Relaxed structures: PbAt2

In PbAt2, one At atom in 24 was replaced by Br, Te or I. All runs used one cell of 36 atoms, in which the atoms and the lattice relaxed.

PbAt2 (C2/m), relaxed in r2SCAN+rVV10 (our DFT code):
{"group": "C2/m", "cell": {"a": 7.975, "b": 4.609, "c": 7.778, "beta": 110.02}, "sites": [["At", "4i", 0.2433, 0, 0.7298], ["Pb", "2a", 0, 0, 0]]}

PbAt2 (C2/m), relaxed in rVV10 (our DFT code):
{"group": "C2/m", "cell": {"a": 8.07, "b": 4.659, "c": 7.733, "beta": 110.35}, "sites": [["At", "4i", 0.2408, 0, 0.7222], ["Pb", "2a", 0, 0, 0]]}

PbAt2 (C2/m), relaxed in LDA (CP2K):
{"group": "C2/m", "cell": {"a": 7.798, "b": 4.505, "c": 7.62, "beta": 109.96}, "sites": [["At", "4i", 0.2423, 0, 0.7272], ["Pb", "2a", 0, 0, 0]]}

Br substituting for At in PbAt2 (C2/m), 1 in 24, relaxed in r2SCAN+rVV10 (our DFT code):
36
Lattice="-6.8993 -6.6272 7.2883 6.8993 -6.6272 7.2883 -6.8993 9.284 7.2938" pbc="T T T"
At -2.296 -3.971 5.298
At 2.3 -3.967 5.313
At -4.6 0.037 5.312
At -0.003 0 5.319
Pb -4.6 5.356 7.232
Pb -0.003 -2.65 7.299
Pb -4.6 -2.638 7.266
Pb -6.905 1.348 7.296
Pb -2.294 1.348 7.296
At -4.6 -5.302 9.239
At -0.041 -5.34 9.229
At 4.64 -5.34 9.229
At -4.6 2.728 9.238
At -6.885 -1.314 9.258
At -2.314 -1.314 9.258
At 2.3 -1.334 9.289
At -6.884 6.638 9.252
At -0.004 -10.598 12.586
At -2.297 -6.627 12.607
At -4.6 -2.664 12.611
At -9.185 -2.638 12.589
At -0.014 -2.638 12.589
At -6.899 1.304 12.596
At -2.3 1.304 12.596
Br -11.499 1.335 12.899
Pb -9.237 2.633 14.527
Pb -2.297 -9.277 14.587
Pb -4.6 -5.311 14.603
Pb -6.894 -1.336 14.593
Pb -2.305 -1.336 14.593
Pb -4.6 2.647 14.561
At -9.215 0.011 16.541
At -6.883 -3.987 16.588
At -2.316 -3.987 16.588
At -4.6 0.015 16.559
Pb -6.861 -3.994 21.816

Br substituting for At in PbAt2 (C2/m), 1 in 24, relaxed in rVV10 (our DFT code):
36
Lattice="-6.9754 -6.7053 7.2325 6.9754 -6.7053 7.2325 -6.9754 9.3908 7.2357" pbc="T T T"
At -2.314 -4.011 5.205
At 2.325 -4.008 5.229
At -4.65 0.042 5.222
At -0.003 -0.001 5.232
Pb -4.65 -2.671 7.205
Pb -0.002 -2.68 7.25
Pb -6.985 1.363 7.245
Pb -2.316 1.363 7.245
Pb -4.65 5.421 7.16
At -4.65 -5.363 9.214
At -0.053 -5.411 9.205
At 4.703 -5.411 9.205
At -6.955 -1.334 9.238
At -2.345 -1.334 9.238
At -4.65 2.771 9.211
At -6.958 6.715 9.225
At 2.325 -1.344 9.28
At -0.011 -10.716 12.437
At -9.278 -2.675 12.439
At -0.023 -2.675 12.439
At -6.97 1.313 12.446
At -2.331 1.313 12.446
At -2.322 -6.706 12.465
At -4.65 -2.698 12.468
Br -11.626 1.352 12.723
Pb -9.341 2.661 14.402
Pb -4.65 2.679 14.449
Pb -2.323 -9.385 14.482
Pb -4.65 -5.377 14.493
Pb -6.968 -1.357 14.488
Pb -2.332 -1.357 14.488
At -6.952 -4.039 16.517
At -2.348 -4.039 16.517
At -9.317 0.01 16.458
At -4.65 0.016 16.484
Pb -6.935 -4.044 21.634

Br substituting for At in PbAt2 (C2/m), 1 in 24, relaxed in LDA (CP2K):
36
Lattice="-6.7461 -6.4772 7.1491 6.7461 -6.4772 7.1491 -6.7461 9.072 7.153" pbc="T T T"
At -2.251 -3.886 5.179
At 2.249 -3.879 5.192
At -4.497 0.029 5.191
At -0.002 0.001 5.197
Pb -4.497 -2.58 7.128
Pb -4.497 5.227 7.108
Pb -0.005 -2.592 7.152
Pb -2.243 1.316 7.151
At -4.497 -5.177 9.088
At -0.033 -5.214 9.072
At 4.531 -5.214 9.072
At -6.735 -1.283 9.096
At -2.259 -1.283 9.096
At 2.249 -1.306 9.119
At -4.497 2.652 9.082
At -6.74 6.483 9.101
At 0.002 -10.363 12.328
At -2.247 -6.476 12.346
At -8.984 -2.577 12.328
At -0.011 -2.577 12.328
At -6.751 1.276 12.335
At -2.244 1.276 12.335
At -4.497 -2.6 12.352
Br -11.243 1.304 12.642
Pb -2.244 -9.069 14.301
Pb -4.497 -5.19 14.319
Pb -0.006 -5.162 14.3
Pb -6.743 -1.306 14.311
Pb -2.252 -1.306 14.311
Pb -9.028 2.577 14.263
Pb -4.497 2.583 14.277
At -9 0.006 16.25
At -6.733 -3.894 16.278
At -2.262 -3.894 16.278
At -4.497 0.009 16.257
Pb -6.713 -3.9 21.412

Te substituting for At in PbAt2 (C2/m), 1 in 24, relaxed in r2SCAN+rVV10 (our DFT code):
36
Lattice="-6.8782 -6.5793 7.2829 6.8782 -6.5793 7.2829 -6.8782 9.2226 7.293" pbc="T T T"
At 2.293 -3.951 5.313
At -2.292 -3.937 5.293
At -4.585 0.037 5.313
At -0.014 0 5.322
Pb -4.585 5.443 7.15
Pb 2.293 -6.569 7.331
Pb 0.002 -2.66 7.317
Pb -4.585 -2.628 7.29
Pb -6.863 1.356 7.323
Pb -2.308 1.356 7.323
At -4.585 -5.264 9.254
At -0.016 -5.287 9.27
At 4.602 -5.287 9.27
At -6.875 -1.312 9.276
At -2.296 -1.312 9.276
At 2.293 -1.314 9.298
At -4.585 2.657 9.279
At -6.873 6.59 9.279
At 0 -10.516 12.576
At -2.279 -6.579 12.605
At -9.168 -2.608 12.574
At -4.585 -2.614 12.605
At -0.003 -2.608 12.574
Te -11.464 1.342 12.618
At -6.871 1.317 12.592
At -2.3 1.317 12.592
Pb -13.619 2.561 14.435
Pb -9.308 2.561 14.435
Pb -2.295 -9.239 14.6
Pb -4.585 -5.272 14.561
Pb -6.893 -1.306 14.598
Pb -2.278 -1.306 14.598
At -6.857 -3.958 16.589
At -2.314 -3.958 16.589
At -9.176 0.011 16.562
At -4.585 -0.012 16.583

Te substituting for At in PbAt2 (C2/m), 1 in 24, relaxed in rVV10 (our DFT code):
36
Lattice="-6.9587 -6.683 7.244 6.9587 -6.683 7.244 -6.9587 9.3319 7.2215" pbc="T T T"
At -2.303 -3.996 5.22
At 2.32 -4.022 5.233
At -4.639 0.026 5.221
At -0.011 -0.023 5.236
Pb -4.639 5.487 7.09
Pb -4.639 -2.675 7.238
Pb 2.32 -6.674 7.289
Pb 0.006 -2.703 7.278
Pb -6.946 1.353 7.269
Pb -2.333 1.353 7.269
At -4.639 -5.343 9.244
At -6.95 6.673 9.242
At -0.033 -5.374 9.257
At 4.672 -5.374 9.257
At -6.954 -1.346 9.262
At -2.324 -1.346 9.262
At 2.32 -1.323 9.309
At -4.639 2.685 9.255
At -9.269 -2.692 12.446
At -0.009 -2.692 12.446
At -0.016 -10.679 12.464
At -2.309 -6.706 12.48
At -4.639 -2.685 12.47
Te -11.598 1.313 12.453
At -6.946 1.303 12.452
At -2.332 1.303 12.452
Pb -9.412 2.566 14.318
Pb -2.326 -9.386 14.522
Pb -4.639 -5.369 14.469
Pb -6.974 -1.357 14.495
Pb -2.304 -1.357 14.495
At -6.935 -4.035 16.526
At -2.343 -4.035 16.526
At -9.287 -0.01 16.486
At -4.639 -0.034 16.511
Pb -6.825 -4.117 21.562

Te substituting for At in PbAt2 (C2/m), 1 in 24, relaxed in LDA (CP2K):
36
Lattice="-6.7409 -6.4011 7.1152 6.7409 -6.4011 7.1152 -6.7409 9.0073 7.1563" pbc="T T T"
At -2.252 -3.821 5.151
At 2.247 -3.829 5.17
At -0.018 0.025 5.179
At -4.494 0.064 5.184
Pb -4.494 5.322 7.016
Pb -4.494 -2.545 7.123
Pb 2.247 -6.396 7.155
Pb 0.002 -2.58 7.152
Pb -6.731 1.339 7.168
Pb -2.257 1.339 7.168
At -4.494 -5.124 9.074
At -0.01 -5.149 9.084
At 4.504 -5.149 9.084
At -6.74 -1.271 9.096
At -2.248 -1.271 9.096
At 2.247 -1.277 9.112
At -4.494 2.594 9.106
At -6.738 6.431 9.12
At 0.005 -10.222 12.266
At -2.229 -6.376 12.294
At -8.984 -2.501 12.283
At -4.494 -2.509 12.305
At -0.004 -2.501 12.283
Te -11.235 1.348 12.344
At -6.734 1.317 12.306
At -2.254 1.317 12.306
Pb -13.348 2.527 14.142
Pb -9.122 2.527 14.142
Pb -4.494 -5.112 14.244
Pb -2.249 -8.981 14.267
Pb -6.751 -1.247 14.284
Pb -2.237 -1.247 14.284
At -8.991 0.03 16.235
At -6.712 -3.841 16.253
At -2.276 -3.841 16.253
At -4.494 0.012 16.252

I substituting for At in PbAt2 (C2/m), 1 in 24, relaxed in r2SCAN+rVV10 (our DFT code):
36
Lattice="-6.9093 -6.6432 7.3026 6.9093 -6.6432 7.3026 -6.9093 9.3007 7.3028" pbc="T T T"
At -2.301 -3.983 5.323
At 2.303 -3.983 5.328
At -4.606 0.008 5.33
At 0 0 5.33
Pb -4.606 -2.654 7.295
Pb 0.001 -2.656 7.305
Pb -2.3 1.333 7.304
Pb -4.606 5.321 7.29
At -4.606 -5.314 9.269
At -0.012 -5.324 9.266
At 4.618 -5.324 9.266
At -6.905 -1.328 9.275
At -2.307 -1.328 9.275
At 2.303 -1.33 9.286
At -4.606 2.675 9.266
At -6.905 6.645 9.27
At -0.002 -10.626 12.625
At -2.303 -6.643 12.633
At -9.207 -2.654 12.627
At -4.606 -2.661 12.635
At -0.005 -2.654 12.627
At -6.91 1.32 12.626
At -2.302 1.32 12.626
I -11.516 1.33 12.713
Pb -2.305 -9.299 14.608
Pb -4.606 -5.316 14.615
Pb -0.003 -5.311 14.606
Pb -6.907 -1.335 14.61
Pb -2.305 -1.335 14.61
Pb -9.216 2.656 14.594
Pb -4.606 2.655 14.598
At -6.905 -3.989 16.588
At -2.307 -3.989 16.588
At -9.216 0.002 16.573
At -4.606 0.002 16.579
Pb -6.905 -3.987 21.896

I substituting for At in PbAt2 (C2/m), 1 in 24, relaxed in rVV10 (our DFT code):
36
Lattice="-6.9859 -6.717 7.2516 6.9859 -6.717 7.2516 -6.9859 9.4034 7.2511" pbc="T T T"
At -2.325 -4.027 5.234
At 2.329 -4.026 5.242
At -4.657 0.011 5.24
At 0 0 5.243
Pb -4.657 -2.684 7.242
Pb -4.657 5.379 7.233
Pb 0.001 -2.684 7.256
Pb -2.324 1.348 7.254
At -4.657 -5.375 9.252
At -0.012 -5.386 9.254
At 4.669 -5.386 9.254
At -6.981 -1.342 9.261
At -2.334 -1.342 9.261
At 2.329 -1.344 9.274
At -4.657 2.708 9.255
At -6.981 6.719 9.254
At -0.003 -10.744 12.486
At -2.329 -6.717 12.494
At -9.308 -2.686 12.486
At -4.657 -2.693 12.495
At -0.006 -2.686 12.486
At -6.985 1.334 12.486
At -2.33 1.334 12.486
I -11.643 1.345 12.569
Pb -2.33 -9.401 14.507
Pb -4.657 -5.377 14.515
Pb -0.005 -5.369 14.506
Pb -6.984 -1.351 14.509
Pb -2.331 -1.351 14.509
Pb -9.318 2.685 14.486
Pb -4.657 2.682 14.494
At -6.98 -4.035 16.526
At -2.335 -4.035 16.526
At -9.32 0.002 16.506
At -4.657 0.003 16.515
Pb -6.982 -4.033 21.738

I substituting for At in PbAt2 (C2/m), 1 in 24, relaxed in LDA (CP2K):
36
Lattice="-6.757 -6.4962 7.1579 6.757 -6.4962 7.1579 -6.757 9.0871 7.151" pbc="T T T"
At -2.252 -3.898 5.197
At 2.252 -3.896 5.204
At -4.505 0.006 5.199
At -0.001 -0.002 5.204
Pb -4.505 -2.598 7.149
Pb -4.505 5.196 7.142
Pb 0 -2.599 7.157
Pb -2.249 1.301 7.155
At -4.505 -5.199 9.101
At -0.007 -5.208 9.103
At 4.511 -5.208 9.103
At -6.754 -1.299 9.107
At -2.255 -1.299 9.107
At 2.252 -1.305 9.115
At -4.505 2.609 9.105
At -6.754 6.491 9.1
At 0 -10.394 12.355
At -2.252 -6.498 12.361
At -9.006 -2.6 12.351
At -4.505 -2.606 12.36
At -0.003 -2.6 12.351
I -11.262 1.295 12.441
At -6.759 1.286 12.351
At -2.251 1.286 12.351
Pb -2.253 -9.095 14.315
Pb -4.505 -5.204 14.321
Pb -0.003 -5.195 14.313
Pb -6.756 -1.31 14.315
Pb -2.253 -1.31 14.315
Pb -9.012 2.589 14.297
Pb -4.505 2.586 14.298
At -6.753 -3.907 16.274
At -2.257 -3.907 16.274
At -9.012 -0.005 16.258
At -4.505 -0.004 16.265
Pb -6.754 -3.907 21.455
